Relaxed structures from a DFT study of interstitial H in amorphous InGaZnO4

They can include metastable forms and reference structures, such as a clean host or a free molecule. Learned potentials proposed many of the starting structures, and made any amorphous part.

A periodic cell (Ga24HIn24O96Zn24, charge +1), relaxed in HSE06:
169
Lattice="12.9229 0 0 0 12.9229 0 0 0 12.9229" pbc="T T T"
Ga 11.236 1.912 0.005
O 5.776 0.723 0.099
O 9.719 2.909 0.06
O 8.522 8.301 0.12
Ga 7.065 5.001 0.225
Ga 12.745 10.781 0.255
In 3.786 0.449 0.666
O 1.559 3.992 0.658
O 8.839 5.464 0.732
O 11.279 9.845 0.724
O 10.85 0.175 0.83
Ga 9.709 7.069 0.969
O 6.475 10.378 1.049
Ga 3.325 4.193 1.205
In 6.817 8.323 1.333
O 3.425 11.085 1.303
O 4.742 8.053 1.366
O 8.054 12.86 1.415
O 0.381 11.789 1.609
Ga 0.141 0.699 1.668
O 12.075 2.327 1.663
O 6.999 3.767 1.724
Zn 6.582 1.075 1.843
Ga 1.723 6.947 1.839
O 2.042 0.896 1.936
In 9.212 3.728 1.902
In 12.793 4.333 1.928
Ga 5.154 11.03 2.086
O 3.145 5.838 2.208
Ga 9.647 12.917 2.231
O 10.395 7.65 2.542
O 4.993 12.813 2.481
Zn 10.898 9.585 2.608
Zn 2.112 11.8 2.552
O 2.198 8.534 2.666
O 3.683 3.307 2.797
O 0.322 6.254 2.82
O 10.901 4.433 2.938
O 7.248 7.086 2.904
Ga 4.01 8.42 2.976
O 9.522 1.639 3.243
O 10.244 11.493 3.225
O 4.9 9.947 3.523
O 12.625 0.685 3.562
Ga 6.611 3.678 3.559
O 6.509 1.841 3.69
In 2.137 2.187 3.702
H 8.298 5.431 3.66
Zn 11.174 6.335 3.738
In 11.457 2.393 3.848
O 0.497 3.418 3.842
Zn 3.787 5.048 3.849
O 8.396 4.501 3.943
O 12.242 9.782 4.082
Zn 1.282 9.373 4.176
Zn 5.034 0.585 4.329
O 1.641 11.282 4.289
O 5.652 4.954 4.355
Ga 6.244 6.724 4.359
O 4.525 7.435 4.428
In 12.423 11.88 4.587
Zn 8.153 1.307 4.74
O 7.971 9.806 4.743
O 3.225 0.968 4.84
Zn 0.964 6.303 4.767
Zn 9.193 11.272 4.83
Zn 6.013 10.215 5.081
O 2.706 5.507 5.408
O 12.186 5.685 5.444
O 10.265 7.624 5.414
O 1.508 8.024 5.571
O 5.083 12.034 5.611
Zn 9.32 3.979 5.717
Ga 8.568 8.351 5.676
Zn 11.555 9.015 5.677
O 11.046 2.946 5.832
O 8.142 12.621 5.85
O 7.84 2.789 5.936
Zn 12.863 3.891 5.932
O 7.128 7.205 5.881
Zn 3.357 7.386 5.953
O 10.837 11.729 6.036
In 2.738 12.214 5.957
O 1.727 3.016 6.357
O 0.624 12.773 6.396
Ga 2.872 4.369 6.845
Zn 10.95 6.284 6.822
O 2.539 10.411 6.9
O 5.92 9.866 7.003
Zn 6.464 12.054 6.954
O 4.535 3.758 7.336
Zn 1.247 9.063 7.265
O 12.299 9.621 7.319
O 9.697 4.874 7.443
O 8.677 8.759 7.49
In 9.389 12.453 7.588
In 1.017 1.579 7.735
Ga 7.655 2.255 7.653
O 4.094 7.767 7.714
Zn 4.139 9.892 7.714
In 12.341 11.708 7.75
O 2.945 0.602 7.858
O 6.28 1.046 7.901
In 6.61 8.102 7.863
O 9.277 1.517 8.141
O 12.774 3.551 8.072
In 10.872 2.817 8.219
In 4.45 1.957 8.344
O 2.296 5.401 8.283
O 11.324 7.225 8.415
O 12.06 0.903 8.517
Zn 5.75 4.644 8.646
In 10.396 9.121 8.619
O 6.886 6.213 8.71
O 7.601 11.827 8.664
Ga 8.5 5.207 8.83
O 10.519 11.241 8.813
O 7.487 3.627 8.857
Ga 2.954 7.017 8.945
O 1.427 8.083 9.017
Zn 0.791 4.646 9.271
O 4.087 10.831 9.411
O 0.851 11.718 9.437
Ga 12.679 7.513 9.596
In 2.895 12.529 9.812
Ga 6.492 12.908 9.771
O 4.708 3.545 10.032
O 6.331 8.724 9.96
O 4.769 0.757 10.07
O 1.544 1.461 10.059
O 10.303 3.692 10.097
Zn 8.126 10.636 10.16
O 9.068 8.949 10.297
O 8.957 5.97 10.443
O 11.898 9 10.367
In 12.632 0.411 10.495
O 12.797 5.928 10.513
O 3.769 6.507 10.511
Zn 0.422 10.23 10.525
Ga 5.21 10.041 10.607
O 7.396 1.22 10.757
O 1.865 4.309 10.966
Ga 3.698 4.715 10.973
In 7.66 7.475 11.035
O 6.423 11.399 11.03
In 8.793 2.643 11.059
O 10.61 1.059 11.235
In 10.764 5.369 11.365
In 5.618 2.223 11.583
O 12.009 11.611 11.641
O 7.081 3.725 11.848
O 4.075 9.279 11.853
O 9.049 11.16 11.913
O 2.923 12.271 11.915
In 1.736 2.428 11.956
In 10.315 9.158 11.959
Ga 10.345 12.353 12.098
Ga 0.846 5.433 12.186
O 1.198 9.923 12.3
O 10.841 7.154 12.433
O 0.101 1.301 12.477
In 4.107 7.187 12.536
Ga 2.903 10.521 12.539
O 6.393 6.673 12.556
O 3.646 2.391 12.699
O 4.246 5.009 12.719
O 12.176 4.678 12.778
O 1.801 6.848 12.908
Zn 7.274 11.816 12.86

A periodic cell (Ga24HIn24O96Zn24, charge +1), relaxed in r2SCAN:
169
Lattice="12.9229 0 0 0 12.9229 0 0 0 12.9229" pbc="T T T"
Ga 11.211 1.991 0.037
O 8.523 8.393 0.061
O 9.637 2.914 0.155
Ga 7.021 5.11 0.155
Ga 12.767 10.808 0.283
O 1.54 3.969 0.643
O 8.839 5.575 0.562
O 11.269 9.894 0.727
O 10.886 0.193 0.843
O 5.998 1.871 0.766
Ga 9.705 7.172 0.931
O 6.392 10.32 0.981
H 6.34 2.791 1.101
Ga 3.253 4.363 1.202
O 4.675 8.021 1.325
In 6.765 8.284 1.252
O 3.354 10.981 1.293
O 8.189 12.552 1.383
In 4 1.419 1.542
Ga 0.148 0.757 1.66
O 12.043 2.352 1.711
O 6.905 3.995 1.712
O 0.345 11.839 1.662
Ga 1.691 6.998 1.844
In 9.178 4.002 1.912
In 12.8 4.365 1.945
Ga 5.05 11.005 1.977
Zn 6.915 0.754 2.083
O 2.019 0.96 2.064
O 3.08 5.84 2.311
Ga 9.765 12.783 2.269
O 10.386 7.67 2.529
Zn 2.141 11.832 2.484
O 5.121 12.795 2.456
Zn 10.97 9.538 2.613
O 3.646 3.216 2.658
O 2.215 8.546 2.68
O 0.297 6.302 2.822
O 7.255 7.101 2.807
O 10.935 4.51 2.937
Ga 4.031 8.411 2.969
O 10.401 11.403 3.285
O 9.566 1.353 3.385
O 4.915 9.962 3.482
O 12.754 0.792 3.648
Ga 6.764 3.655 3.624
O 6.56 1.788 3.727
Zn 11.101 6.345 3.773
In 11.365 2.416 3.852
O 0.424 3.518 3.901
O 8.504 4.163 3.903
Zn 3.861 5.001 3.856
In 1.873 2.098 4.001
O 12.328 9.724 4.079
Zn 1.365 9.391 4.207
O 1.687 11.304 4.247
Ga 6.331 6.652 4.277
Zn 5.165 0.568 4.435
O 5.691 4.891 4.37
O 4.593 7.389 4.383
In 12.441 11.87 4.518
Zn 0.976 6.279 4.739
O 8.028 9.799 4.673
O 3.309 0.928 4.75
Zn 8.228 1.273 4.847
Zn 9.269 11.24 4.887
Zn 6.077 10.193 5.002
O 2.727 5.455 5.374
O 10.286 7.553 5.372
O 12.208 5.707 5.478
O 1.572 7.987 5.559
Ga 8.599 8.323 5.603
Zn 11.633 8.886 5.623
O 5.111 12.002 5.635
Zn 9.244 3.955 5.676
O 7.177 7.159 5.818
O 11.013 2.925 5.868
Zn 3.417 7.336 5.897
In 2.784 12.188 5.935
O 8.141 12.544 5.906
O 7.79 2.718 6.034
Zn 12.811 3.91 5.954
O 10.875 11.78 6.029
O 1.731 2.941 6.266
O 0.676 12.774 6.365
Ga 2.876 4.311 6.806
Zn 10.93 6.223 6.835
O 5.968 9.823 6.922
O 2.554 10.381 6.9
Zn 6.475 11.943 7.014
Zn 1.263 9.024 7.242
O 4.544 3.711 7.306
O 12.306 9.56 7.263
O 9.668 4.813 7.432
O 8.707 8.741 7.423
Zn 4.186 9.848 7.638
In 9.415 12.452 7.627
In 0.997 1.552 7.73
Ga 7.63 2.205 7.742
O 4.143 7.72 7.667
In 12.359 11.67 7.695
O 2.968 0.58 7.827
In 6.638 8.049 7.796
O 6.266 0.982 8.001
O 12.788 3.535 8.036
In 10.846 2.813 8.199
O 9.244 1.487 8.279
O 2.297 5.332 8.254
In 4.444 1.94 8.399
O 11.333 7.16 8.424
O 12.011 0.878 8.486
Zn 5.734 4.636 8.616
In 10.437 9.085 8.554
O 6.888 6.176 8.686
O 7.603 11.814 8.709
O 10.549 11.202 8.807
O 7.454 3.587 8.941
Ga 8.503 5.15 8.852
Ga 2.963 6.968 8.869
O 1.45 8.04 8.971
Zn 0.794 4.593 9.281
O 4.279 10.911 9.266
O 0.823 11.675 9.364
Ga 12.709 7.477 9.585
In 2.892 12.455 9.731
Ga 6.481 12.889 9.839
O 6.379 8.771 9.893
O 1.488 1.478 9.965
O 4.681 3.565 10.008
O 10.266 3.705 10.091
Zn 8.129 10.559 10.075
O 4.761 0.762 10.171
O 9.12 8.924 10.239
O 11.955 8.997 10.319
O 8.967 5.996 10.415
In 12.623 0.395 10.47
O 12.814 5.893 10.518
O 3.742 6.502 10.466
Ga 5.23 10.059 10.57
Zn 0.463 10.246 10.556
O 7.337 1.167 10.96
O 1.858 4.235 10.968
Ga 3.664 4.72 10.966
In 7.686 7.511 10.991
In 8.765 2.644 11.092
O 6.456 11.379 11.105
O 10.592 1.107 11.269
In 10.736 5.388 11.38
In 5.597 2.288 11.574
O 12.03 11.62 11.64
O 2.633 12.261 11.741
O 7.062 3.829 11.782
O 4.016 9.341 11.758
O 9.162 11.115 11.813
In 1.796 2.272 11.908
In 10.406 9.185 11.889
Ga 10.377 12.384 12.114
Ga 0.825 5.353 12.188
O 1.169 9.863 12.345
O 10.897 7.195 12.43
In 4.029 7.273 12.449
O 0.083 1.317 12.509
O 6.346 6.766 12.476
Ga 2.856 10.627 12.487
O 3.684 2.344 12.614
O 4.231 5.054 12.709
O 12.128 4.615 12.774
O 1.79 6.789 12.918
Zn 7.528 11.415 12.852

A periodic cell (Ga24HIn24O96Zn24, charge +1), relaxed in HSE06:
169
Lattice="12.9229 0 0 0 12.9229 0 0 0 12.9229" pbc="T T T"
O 1.792 6.79 0.005
Ga 11.207 1.968 0.051
O 8.514 8.39 0.063
O 9.641 2.899 0.179
Ga 7.036 5.108 0.157
Ga 12.782 10.805 0.272
O 1.535 3.976 0.643
O 8.848 5.572 0.57
O 11.288 9.887 0.709
O 10.879 0.184 0.847
O 5.98 1.885 0.752
Ga 9.701 7.174 0.927
O 6.389 10.316 0.99
H 6.332 2.789 1.083
Ga 3.241 4.381 1.205
In 6.755 8.284 1.246
O 4.675 8.009 1.315
O 3.353 10.965 1.288
O 8.177 12.56 1.398
In 3.984 1.439 1.523
O 0.356 11.847 1.637
Ga 0.162 0.757 1.659
O 12.05 2.34 1.713
O 6.923 3.993 1.706
In 9.186 4.008 1.914
In 12.799 4.353 1.944
Ga 1.693 6.994 1.851
Ga 5.043 11.006 1.974
Zn 6.885 0.76 2.071
O 2.024 0.959 2.081
O 3.082 5.844 2.319
Ga 9.757 12.784 2.271
O 5.089 12.805 2.437
O 10.4 7.669 2.513
Zn 2.139 11.823 2.478
O 3.65 3.22 2.633
Zn 10.975 9.545 2.602
O 2.221 8.537 2.685
O 0.305 6.283 2.821
O 7.244 7.122 2.803
O 10.942 4.497 2.93
Ga 4.037 8.403 2.96
O 10.39 11.401 3.278
O 9.582 1.341 3.396
O 4.92 9.955 3.469
O 12.753 0.781 3.649
Ga 6.774 3.652 3.612
O 6.554 1.786 3.725
In 11.368 2.408 3.848
Zn 11.118 6.342 3.761
O 0.426 3.493 3.893
O 8.515 4.134 3.896
Zn 3.866 4.99 3.859
In 1.845 2.063 4.01
O 12.326 9.744 4.082
Zn 1.362 9.395 4.2
O 5.705 4.896 4.346
Ga 6.332 6.659 4.273
O 1.683 11.313 4.251
Zn 5.138 0.57 4.425
O 4.595 7.391 4.379
In 12.446 11.874 4.535
Zn 0.978 6.272 4.749
O 8.036 9.804 4.692
O 3.289 0.939 4.786
Zn 8.223 1.281 4.843
Zn 9.272 11.252 4.882
Zn 6.076 10.188 5.003
O 2.73 5.439 5.379
O 10.296 7.567 5.369
O 12.209 5.699 5.483
O 1.565 7.99 5.556
Ga 8.608 8.324 5.602
Zn 11.642 8.901 5.627
O 5.112 12.003 5.63
Zn 9.251 3.934 5.685
O 7.181 7.173 5.806
O 11.013 2.912 5.856
Zn 3.412 7.327 5.89
In 2.773 12.188 5.945
O 8.152 12.551 5.911
O 7.786 2.717 6.039
Zn 12.792 3.895 5.962
O 10.886 11.792 6.03
O 1.703 2.938 6.293
O 0.675 12.774 6.383
Ga 2.858 4.299 6.813
Zn 10.924 6.229 6.834
O 5.973 9.816 6.928
O 2.566 10.388 6.897
Zn 6.481 11.952 7.009
Zn 1.268 9.034 7.241
O 4.516 3.689 7.317
O 12.311 9.583 7.267
O 9.674 4.809 7.445
O 8.719 8.726 7.424
Zn 4.19 9.837 7.649
In 9.417 12.463 7.619
In 0.991 1.546 7.75
Ga 7.633 2.208 7.744
O 4.115 7.721 7.666
In 12.353 11.68 7.706
In 6.665 8.06 7.796
O 2.961 0.585 7.851
O 6.27 0.991 8.003
O 12.766 3.527 8.057
In 10.841 2.816 8.229
O 9.255 1.493 8.254
O 2.291 5.33 8.257
In 4.449 1.927 8.4
O 11.339 7.188 8.409
O 12.015 0.877 8.506
Zn 5.728 4.626 8.597
O 6.879 6.171 8.632
In 10.436 9.093 8.555
O 7.613 11.833 8.712
Ga 8.482 5.161 8.839
O 10.533 11.201 8.785
O 7.449 3.594 8.927
Ga 2.951 6.967 8.87
O 1.44 8.035 8.968
Zn 0.784 4.603 9.281
O 4.284 10.899 9.276
O 0.822 11.685 9.362
Ga 12.701 7.488 9.581
In 2.902 12.443 9.729
Ga 6.493 12.894 9.846
O 6.39 8.749 9.898
O 1.476 1.487 9.98
O 4.672 3.568 10.013
O 10.258 3.694 10.126
Zn 8.16 10.589 10.085
O 4.774 0.761 10.163
O 9.128 8.937 10.245
O 11.953 9.004 10.32
O 8.957 6.002 10.403
In 12.635 0.4 10.478
O 12.799 5.905 10.514
O 3.725 6.502 10.469
Ga 5.25 10.05 10.566
Zn 0.467 10.252 10.552
O 7.335 1.189 10.954
O 1.844 4.252 10.974
Ga 3.653 4.723 10.963
In 7.706 7.525 11.009
In 8.763 2.651 11.133
O 6.475 11.371 11.098
O 10.603 1.101 11.284
In 10.734 5.394 11.369
In 5.588 2.295 11.561
O 12.047 11.632 11.64
O 2.653 12.219 11.718
O 7.064 3.82 11.794
O 4.041 9.327 11.757
O 9.178 11.117 11.829
In 1.778 2.303 11.904
In 10.415 9.183 11.886
Ga 10.396 12.378 12.118
Ga 0.815 5.373 12.189
O 1.178 9.859 12.337
O 10.867 7.196 12.41
In 4.034 7.266 12.443
O 0.09 1.325 12.517
O 6.36 6.757 12.476
Ga 2.87 10.602 12.481
O 3.669 2.314 12.586
O 4.213 5.054 12.703
O 12.125 4.652 12.783
Zn 7.54 11.405 12.868

A periodic cell (Ga24HIn24O96Zn24, charge -1), relaxed in r2SCAN:
169
Lattice="12.9229 0 0 0 12.9229 0 0 0 12.9229" pbc="T T T"
O 5.844 0.724 0.133
Ga 11.18 1.929 0.055
O 9.694 2.982 0.084
O 8.516 8.369 0.085
Ga 6.918 5.019 0.208
Ga 12.718 10.871 0.257
O 8.736 5.544 0.639
In 3.809 0.48 0.662
O 1.57 3.959 0.672
O 11.282 9.877 0.721
O 10.753 0.178 0.808
O 6.346 10.395 0.93
Ga 9.657 7.104 0.95
Ga 3.371 4.056 1.199
In 6.779 8.374 1.28
O 4.707 8.048 1.383
O 3.314 10.8 1.493
O 7.992 12.695 1.526
Ga 0.195 0.759 1.654
O 12.042 2.326 1.698
O 6.856 3.793 1.66
O 0.324 11.828 1.669
O 2.078 0.879 1.947
Zn 6.592 1.029 1.889
In 9.138 3.922 1.906
In 12.803 4.353 1.926
Ga 1.81 6.885 1.857
Ga 5.091 10.991 2.084
O 3.214 5.748 2.18
Ga 9.627 12.818 2.255
O 10.388 7.661 2.516
O 4.901 12.774 2.468
Zn 10.932 9.55 2.607
Zn 2.108 11.826 2.585
O 0.365 6.262 2.806
O 2.237 8.443 2.755
O 3.633 3.229 2.863
O 10.919 4.497 2.892
O 7.259 7.207 2.86
Ga 4.056 8.406 3.027
O 10.33 11.426 3.248
O 9.553 1.42 3.351
O 12.763 0.755 3.607
Ga 6.675 3.653 3.55
O 4.987 9.92 3.554
O 6.49 1.786 3.685
Zn 11.095 6.342 3.743
In 2.062 2.164 3.826
In 11.389 2.382 3.817
Zn 3.819 4.982 3.848
O 0.447 3.46 3.866
O 8.418 4.211 3.852
O 12.29 9.733 4.071
Zn 1.32 9.354 4.194
Zn 5.033 0.574 4.334
O 5.681 4.926 4.347
Ga 6.335 6.667 4.301
O 1.655 11.262 4.323
O 4.593 7.392 4.446
In 12.423 11.876 4.516
Zn 0.977 6.318 4.734
Zn 8.158 1.31 4.765
O 8 9.829 4.757
O 3.241 0.936 4.889
Zn 9.242 11.272 4.868
Zn 6.062 10.216 5.102
O 2.709 5.482 5.393
O 12.163 5.76 5.378
O 10.274 7.637 5.407
Zn 9.192 3.986 5.594
O 1.566 8.004 5.595
O 5.1 12.031 5.637
Ga 8.579 8.346 5.667
Zn 11.582 9 5.671
O 10.94 2.958 5.771
Zn 12.806 3.942 5.823
O 7.159 7.178 5.864
Zn 3.411 7.322 5.941
O 8.173 12.608 5.891
O 7.744 2.747 5.985
O 10.876 11.71 6.024
In 2.725 12.214 6.018
O 1.735 2.972 6.273
O 0.645 12.802 6.381
Ga 2.846 4.332 6.834
Zn 10.957 6.24 6.814
O 5.907 9.845 7.01
O 2.498 10.433 7.007
Zn 6.498 12.046 6.965
O 4.532 3.738 7.326
Zn 1.268 8.997 7.278
O 12.333 9.603 7.316
O 9.617 4.878 7.359
O 8.675 8.751 7.491
In 9.454 12.494 7.622
In 0.903 1.661 7.703
Ga 7.607 2.24 7.692
O 4.109 7.704 7.716
Zn 4.128 9.836 7.709
In 12.387 11.707 7.727
O 12.631 3.778 7.803
In 6.599 8.07 7.846
O 6.245 1.01 7.943
O 2.825 0.663 8.046
In 10.803 2.897 8.076
O 9.229 1.541 8.219
O 2.265 5.28 8.32
O 11.907 0.887 8.364
In 4.411 1.953 8.402
O 11.336 7.195 8.405
Zn 5.73 4.637 8.625
In 10.425 9.108 8.594
O 6.865 6.196 8.721
O 7.637 11.819 8.663
Ga 8.498 5.198 8.815
O 10.573 11.228 8.823
O 7.466 3.624 8.898
Ga 2.959 6.898 8.933
O 1.464 8.008 8.995
Zn 0.749 4.356 9.336
O 4.093 10.776 9.405
O 0.835 11.909 9.509
Ga 12.715 7.463 9.581
Ga 6.527 12.909 9.774
O 0.76 2.333 9.857
O 6.375 8.775 9.949
O 4.723 3.504 10.029
O 10.294 3.74 10.026
In 2.98 12.449 9.953
O 4.815 0.742 10.128
Zn 8.079 10.575 10.132
O 9.106 8.944 10.273
O 11.955 8.991 10.343
In 12.509 0.616 10.421
O 8.978 5.998 10.403
O 12.813 5.877 10.501
O 3.879 6.479 10.473
Zn 0.33 10.371 10.527
Ga 5.194 10.027 10.652
O 7.439 1.196 10.8
H 2.281 0.929 11.005
In 8.797 2.692 11.023
O 1.978 4.404 11.039
Ga 3.793 4.711 11.005
In 7.678 7.484 11.024
O 6.416 11.394 11.018
O 10.537 1.116 11.236
In 10.782 5.38 11.347
In 5.659 2.224 11.616
O 11.972 11.677 11.621
O 7.07 3.782 11.786
O 4.059 9.17 11.835
In 1.714 2.46 11.881
In 10.338 9.186 11.941
O 9.01 11.163 11.884
O 3.323 12.026 12.039
Ga 10.286 12.379 12.063
Ga 0.873 5.449 12.186
O 1.17 10.018 12.286
O 10.833 7.171 12.432
O 0.056 1.31 12.515
O 6.363 6.739 12.523
In 4.122 7.141 12.548
Ga 2.926 10.358 12.675
O 3.688 2.455 12.786
O 12.194 4.691 12.776
O 4.378 4.973 12.756
Zn 7.221 11.855 12.836
O 1.846 6.86 12.914

A periodic cell (Ga24HIn24O96Zn24, charge -1), relaxed in HSE06:
169
Lattice="12.9229 0 0 0 12.9229 0 0 0 12.9229" pbc="T T T"
O 5.817 0.754 0.139
Ga 11.201 1.956 0.062
O 8.515 8.366 0.072
O 9.672 2.925 0.156
Ga 6.96 5.025 0.214
Ga 12.752 10.815 0.218
O 8.773 5.538 0.634
In 3.804 0.491 0.657
O 1.557 3.982 0.672
O 11.307 9.849 0.693
O 10.84 0.18 0.85
Ga 9.687 7.105 0.908
O 6.4 10.404 1.01
Ga 3.361 4.083 1.176
In 6.8 8.37 1.289
O 4.733 8.054 1.371
O 3.344 10.807 1.453
O 8.053 12.763 1.467
O 0.347 11.782 1.617
Ga 0.13 0.695 1.654
O 12.083 2.322 1.696
O 6.892 3.827 1.675
O 2.038 0.845 1.908
Zn 6.603 1.023 1.881
In 9.16 3.944 1.927
In 12.798 4.355 1.945
Ga 1.84 6.868 1.856
Ga 5.092 10.992 2.105
O 3.257 5.751 2.182
Ga 9.66 12.818 2.265
O 10.422 7.628 2.467
Zn 2.095 11.775 2.541
O 4.888 12.78 2.468
Zn 10.944 9.52 2.596
O 2.252 8.441 2.732
O 3.629 3.221 2.817
O 0.421 6.222 2.799
O 10.932 4.471 2.928
O 7.241 7.216 2.874
Ga 4.066 8.39 3.013
O 10.304 11.386 3.23
O 9.584 1.386 3.39
O 12.698 0.679 3.576
Ga 6.705 3.656 3.557
O 4.953 9.918 3.566
O 6.489 1.792 3.677
In 2.069 2.118 3.684
In 11.409 2.359 3.834
Zn 10.968 6.329 3.837
O 0.471 3.392 3.882
O 8.446 4.191 3.87
Zn 3.823 4.954 3.853
O 12.29 9.718 4.086
Zn 1.318 9.33 4.176
Zn 4.993 0.618 4.329
O 5.691 4.915 4.344
Ga 6.314 6.665 4.306
O 1.659 11.249 4.294
O 4.566 7.368 4.435
In 12.414 11.828 4.529
Zn 0.958 6.277 4.726
Zn 8.155 1.302 4.768
O 7.982 9.836 4.765
O 3.188 0.996 4.915
Zn 9.237 11.266 4.866
Zn 6.055 10.207 5.104
O 10.236 7.63 5.299
O 2.693 5.422 5.405
O 12.157 5.753 5.394
Zn 9.209 3.965 5.629
O 1.538 7.98 5.585
Ga 8.586 8.333 5.633
O 5.063 12.054 5.622
Zn 11.625 8.837 5.659
O 10.981 2.93 5.797
Zn 12.783 3.914 5.867
O 7.126 7.219 5.852
Zn 3.381 7.29 5.933
O 8.148 12.595 5.893
O 7.75 2.729 5.99
O 10.863 11.793 6.014
In 2.762 12.168 5.953
O 0.677 12.725 6.395
O 1.548 3.033 6.531
Ga 2.794 4.333 6.89
O 5.907 9.878 7.027
O 2.525 10.413 6.967
Zn 6.474 12.057 6.963
Zn 11.244 5.895 7.123
O 4.469 3.705 7.336
Zn 1.261 9.011 7.261
O 12.317 9.61 7.268
O 9.56 4.844 7.388
O 8.685 8.756 7.458
In 9.428 12.517 7.601
In 0.998 1.468 7.743
Ga 7.616 2.249 7.703
O 4.071 7.719 7.702
Zn 4.123 9.819 7.733
In 12.335 11.694 7.699
In 6.633 8.102 7.831
O 12.317 4.287 7.875
O 2.914 0.604 8.038
O 6.257 1.013 7.954
In 10.826 2.897 8.138
O 9.241 1.553 8.212
O 11.915 0.93 8.339
In 4.44 1.944 8.424
O 2.263 5.327 8.352
O 11.369 7.248 8.435
Zn 5.683 4.639 8.596
In 10.414 9.106 8.562
O 6.811 6.204 8.655
O 7.645 11.842 8.68
Ga 8.417 5.213 8.784
O 10.547 11.231 8.777
O 7.406 3.633 8.882
Ga 2.943 6.947 8.948
O 1.458 8.06 9.01
Zn 0.716 4.394 9.295
O 4.096 10.763 9.433
O 0.821 11.98 9.473
Ga 12.723 7.522 9.632
O 0.73 2.382 9.734
Ga 6.549 12.92 9.796
O 6.39 8.746 9.943
O 4.696 3.509 10.039
In 3.008 12.449 9.955
O 4.835 0.738 10.141
O 10.311 3.69 10.12
Zn 8.135 10.62 10.14
O 9.112 8.96 10.258
O 11.953 9.06 10.339
In 12.495 0.664 10.406
O 8.953 5.992 10.364
O 12.818 5.936 10.542
O 3.853 6.5 10.483
Zn 0.346 10.429 10.496
Ga 5.238 10.014 10.64
O 7.434 1.224 10.809
H 2.27 1.004 10.894
O 1.942 4.402 11.037
Ga 3.753 4.728 10.988
In 7.705 7.495 11.035
O 6.448 11.384 11.033
In 8.797 2.69 11.102
O 10.539 1.104 11.268
In 10.795 5.394 11.299
In 5.648 2.239 11.618
O 12.016 11.701 11.625
O 7.07 3.773 11.809
O 4.112 9.186 11.849
In 1.715 2.478 11.857
In 10.347 9.2 11.915
O 9.067 11.171 11.899
O 3.259 12.069 12.037
Ga 10.345 12.379 12.111
Ga 0.857 5.457 12.205
O 1.207 10.001 12.232
O 0.05 1.367 12.445
O 10.804 7.183 12.357
O 6.385 6.727 12.522
In 4.143 7.142 12.546
Ga 2.951 10.37 12.64
O 4.348 4.982 12.728
O 3.66 2.452 12.771
O 12.168 4.722 12.796
O 1.864 6.853 12.92
Zn 7.264 11.82 12.856
